Relaxed structures: Fm-3m HgF2(110) on F-43m SiC(110)

2 cells of HgF2(110) on 3 of SiC(110), with [001] along [1-1-2]; the film is strained by −3.8% and −3.8% in the plane and +5.9% along its normal. The learned potential PET-MAD placed the film on the substrate, for up to three pairs of terminations. DFT then relaxed up to 6 Å on each side of the interface, with the rest of the substrate held and the rest of the film rigid, and the same atoms of each slab alone.

The interface (36 C, 48 F, 24 Hg and 36 Si atoms), relaxed in r2SCAN+rVV10:
144
Lattice="3.0762 4.3503 0 -6.1523 4.3503 0 0 0 56" pbc="T T F"
C -0.002 1.129 6.833
C -3.079 5.479 6.833
C -0.002 5.479 6.833
Si -1.542 1.952 7.07
Si -4.618 6.303 7.07
Si -1.542 6.303 7.07
Si -0.001 0.003 8.302
C -4.616 3.291 8.34
C -1.54 3.291 8.34
C 1.536 3.291 8.34
Si -3.077 4.353 8.302
Si -0.001 4.353 8.302
C -0.002 1.084 9.884
Si -1.539 2.173 9.91
Si 1.537 2.173 9.91
C -3.078 5.435 9.884
C -0.002 5.435 9.884
Si -1.539 6.523 9.91
Si -0.001 0.002 11.425
C -4.616 3.267 11.429
C -1.54 3.267 11.429
C 1.536 3.267 11.429
Si -3.077 4.353 11.425
Si -0.001 4.353 11.425
C 0 1.088 12.963
Si -1.538 2.175 12.963
Si 1.538 2.175 12.963
C -3.076 5.438 12.963
C 0 5.438 12.963
Si -1.538 6.525 12.963
Si 0 0 14.501
C -4.614 3.263 14.501
C -1.538 3.263 14.501
C 1.538 3.263 14.501
Si -3.076 4.35 14.501
Si 0 4.35 14.501
C 0 1.088 16.039
Si -1.538 2.175 16.039
Si 1.538 2.175 16.039
C -3.076 5.438 16.039
C 0 5.438 16.039
Si -1.538 6.525 16.039
Si 0 0 17.578
C -4.614 3.263 17.578
C -1.538 3.263 17.578
C 1.538 3.263 17.578
Si -3.076 4.35 17.578
Si 0 4.35 17.578
C 0 1.084 19.121
Si -1.538 2.174 19.109
Si 1.537 2.177 19.127
C -3.076 5.441 19.119
C 0.001 5.439 19.11
Si -1.536 6.528 19.124
C -1.534 3.263 20.625
Si -0.003 4.354 20.648
C -4.612 3.267 20.673
C 1.534 3.261 20.678
Si 3.075 4.347 20.663
Si -3.069 4.352 20.656
C -0.002 1.087 22.204
Si -1.532 2.187 22.197
C -3.077 5.456 22.198
C 0.007 5.46 22.176
Si -4.62 6.509 22.232
Si -1.533 6.518 22.221
C -1.525 3.354 23.577
Si -0.011 4.306 23.635
C -4.61 3.326 23.725
C 1.532 3.302 23.724
Si -3.036 4.298 23.661
Si -3.092 8.664 23.683
F 0.107 5.19 24.999
F -0.057 0.78 25.082
F -3.068 5.159 25.053
Hg -1.324 7.015 25.731
Hg 1.269 2.818 25.791
F -1.284 2.964 26.242
F -0.944 6.566 27.717
F 1.008 2.451 27.826
F 2.509 4.488 28.132
Hg -1.532 2.358 28.217
Hg -4.611 4.538 28.347
F -2.506 4.585 28.324
F 0.752 5.748 30.067
F -0.688 3.427 30.201
Hg 1.588 3.542 30.292
Hg -1.586 5.564 30.312
F -3.96 5.691 30.317
F -2.243 7.741 30.293
Hg -1.537 2.381 32.344
F 0.779 2.396 32.344
F 2.302 4.543 32.344
Hg -4.613 4.556 32.344
F -2.297 4.571 32.344
F -0.774 6.718 32.344
F -0.774 3.455 34.418
Hg 1.54 3.469 34.418
F -3.85 5.63 34.418
Hg -1.537 5.644 34.418
F 0.779 5.658 34.417
F -2.297 7.834 34.417
Hg -1.537 2.381 36.492
F 0.779 2.396 36.491
F 2.302 4.543 36.492
Hg -4.613 4.556 36.492
F -2.297 4.571 36.491
F -0.774 6.718 36.492
F -0.774 3.455 38.565
Hg 1.54 3.469 38.565
F -3.85 5.63 38.565
Hg -1.537 5.644 38.565
F 0.779 5.658 38.565
F -2.297 7.834 38.565
Hg -1.537 2.381 40.639
F 0.779 2.396 40.639
F 2.302 4.543 40.639
Hg -4.613 4.556 40.639
F -2.297 4.571 40.639
F -0.774 6.718 40.639
F -0.774 3.455 42.713
Hg 1.54 3.469 42.713
F -3.85 5.63 42.713
Hg -1.537 5.644 42.713
F 0.779 5.658 42.712
F -2.297 7.834 42.712
Hg -1.539 2.381 44.785
F 0.728 2.428 44.791
F 2.348 4.511 44.786
Hg -4.615 4.556 44.785
F -2.349 4.603 44.791
F -0.728 6.686 44.786
Hg 1.533 3.468 46.93
F -0.9 3.556 46.865
Hg -1.544 5.643 46.93
F 0.892 5.553 46.868
F -3.976 5.732 46.865
F -2.184 7.729 46.868
Hg -1.542 2.384 48.989
Hg -4.618 4.559 48.989
F 0.496 2.581 49.088
F 2.575 4.366 49.094
F -2.58 4.757 49.088
F -0.502 6.541 49.094

The strained slab of Fm-3m HgF2(110) alone (48 F and 24 Hg atoms), relaxed in r2SCAN+rVV10:
72
Lattice="3.0762 4.3503 0 -6.1523 4.3503 0 0 0 38.4" pbc="T T F"
F -0.478 3.275 7.679
F -3.553 5.452 7.668
F 0.498 5.865 7.679
F -2.58 8.041 7.668
Hg 1.547 3.484 7.778
Hg -1.528 5.656 7.78
Hg -1.531 2.396 9.832
Hg -4.606 4.572 9.824
F 0.916 2.31 9.871
F -2.158 4.485 9.87
F 2.172 4.656 9.869
F -0.903 6.833 9.87
F -0.715 3.425 11.94
F -3.789 5.602 11.936
F 0.733 5.717 11.94
F -2.347 7.895 11.932
Hg 1.545 3.483 11.959
Hg -1.531 5.661 11.961
Hg -1.529 2.396 14.015
F 0.786 2.411 14.015
Hg -4.605 4.571 14.015
F -2.29 4.586 14.015
F 2.31 4.558 14.015
F -0.766 6.733 14.015
F -0.767 3.47 16.089
Hg 1.547 3.484 16.089
F -3.843 5.646 16.089
Hg -1.529 5.659 16.089
F 0.787 5.674 16.089
F -2.29 7.849 16.089
Hg -1.529 2.396 18.163
F 0.786 2.411 18.163
Hg -4.605 4.571 18.163
F -2.29 4.586 18.163
F 2.31 4.558 18.163
F -0.766 6.733 18.163
F -0.767 3.47 20.237
Hg 1.547 3.484 20.237
F -3.843 5.646 20.237
Hg -1.529 5.659 20.237
F 0.787 5.674 20.236
F -2.29 7.849 20.236
Hg -1.529 2.396 22.31
F 0.786 2.411 22.31
Hg -4.605 4.571 22.31
F -2.29 4.586 22.31
F 2.31 4.558 22.31
F -0.766 6.733 22.31
F -0.767 3.47 24.384
Hg 1.547 3.484 24.384
F -3.843 5.646 24.384
Hg -1.529 5.659 24.384
F 0.787 5.674 24.384
F -2.29 7.849 24.384
Hg -1.531 2.396 26.456
F 0.735 2.443 26.462
F 2.356 4.526 26.457
Hg -4.607 4.571 26.456
F -2.341 4.619 26.462
F -0.72 6.701 26.457
F -0.892 3.572 28.536
F 0.9 5.569 28.54
F -3.969 5.747 28.536
F -2.176 7.744 28.54
Hg 1.54 3.483 28.601
Hg -1.536 5.658 28.601
Hg -1.534 2.399 30.661
Hg -4.61 4.574 30.661
F 0.503 2.597 30.76
F 2.582 4.381 30.765
F -2.573 4.772 30.76
F -0.494 6.556 30.765
